Relaxed surfaces of Fe2NiCu (P4/mmm)

Miller indices refer to the conventional cell with roughly a = 3.6 Å, c = 3.6 Å. A slab's termination, or an adsorbate's site, needn't be the most stable one. Unless it was free, the lattice is the bulk crystal's, which may come from another functional.

A (111) slab (5 Cu, 10 Fe and 5 Ni atoms, net moment 32.5 μB), relaxed in r2SCAN:
20
Lattice="4.9832 0 0 2.4916 4.4505 0 0 0 22.3981" pbc="T T F"
Cu 2.492 3.096 7.05
Fe 1.25 0.873 7.122
Fe 3.733 0.873 7.122
Ni 4.983 3.119 7.148
Ni 2.492 1.671 9.139
Fe 3.731 3.899 9.119
Fe 6.235 3.899 9.119
Cu 4.983 1.669 9.163
Cu 2.492 0.266 11.199
Ni 4.983 0.266 11.199
Fe 3.737 2.491 11.199
Fe 6.229 2.491 11.199
Cu 2.492 3.314 13.235
Fe 1.24 1.083 13.279
Fe 3.743 1.083 13.279
Ni 4.983 3.311 13.259
Ni 2.492 1.863 15.25
Cu 4.983 1.887 15.348
Fe 3.742 4.109 15.276
Fe 6.224 4.109 15.276

A (001) slab (3 Cu, 6 Fe and 3 Ni atoms, net moment 19.8 μB), relaxed in r2SCAN with the first 4 atoms held:
12
Lattice="3.5236 0 0 0 3.5236 0 0 0 23.3593" pbc="T T F"
Ni 0 0 10.758
Cu 1.762 1.762 10.758
Fe 1.762 0 12.602
Fe 0 1.762 12.602
Cu 1.762 1.762 7.084
Ni 0 0 7.207
Fe 1.762 0 8.908
Fe 0 1.762 8.908
Cu 1.762 1.762 14.434
Ni 0 0 14.456
Fe 1.762 0 16.258
Fe 0 1.762 16.258

A (101) slab (5 Cu, 10 Fe and 5 Ni atoms, net moment 33.3 μB), relaxed in r2SCAN with the first 8 atoms held:
20
Lattice="3.5236 0 0 0 5.1005 0 0 0 25.6043" pbc="T T F"
Fe 1.762 1.565 10.891
Cu 1.762 4.115 10.891
Fe 0 0.348 12.165
Ni 0 2.898 12.165
Cu 1.762 1.681 13.439
Fe 1.762 4.231 13.439
Ni 0 0.464 14.713
Fe 0 3.014 14.713
Fe 0 0.137 7.127
Ni 0 2.766 7.259
Cu 1.762 1.451 8.303
Fe 1.762 4.029 8.327
Ni 0 0.236 9.615
Fe 0 2.788 9.646
Fe 1.762 1.797 15.982
Cu 1.762 4.348 15.968
Fe 0 0.572 17.271
Ni 0 3.135 17.289
Fe 1.762 4.379 18.44
Cu 1.762 1.84 18.469
